Relaxed surfaces of LaBr2 (P63/mmc)

Miller indices refer to the conventional cell with roughly a = 4.1 Å, c = 14.2 Å. A slab's termination, or an adsorbate's site, needn't be the most stable one. Unless it was free, the lattice is the bulk crystal's, which may come from another functional.

A (0001) slab (4 Br and 2 La atoms), relaxed in r2SCAN+D4:
6
Lattice="4.1116 0 0 -2.0558 3.5608 0 0 0 26.5494" pbc="T T F"
Br 0 2.374 7.808
La 2.056 1.187 9.738
Br 0 2.374 11.663
Br 2.056 1.187 14.887
La 0 2.374 16.811
Br 2.056 1.187 18.742
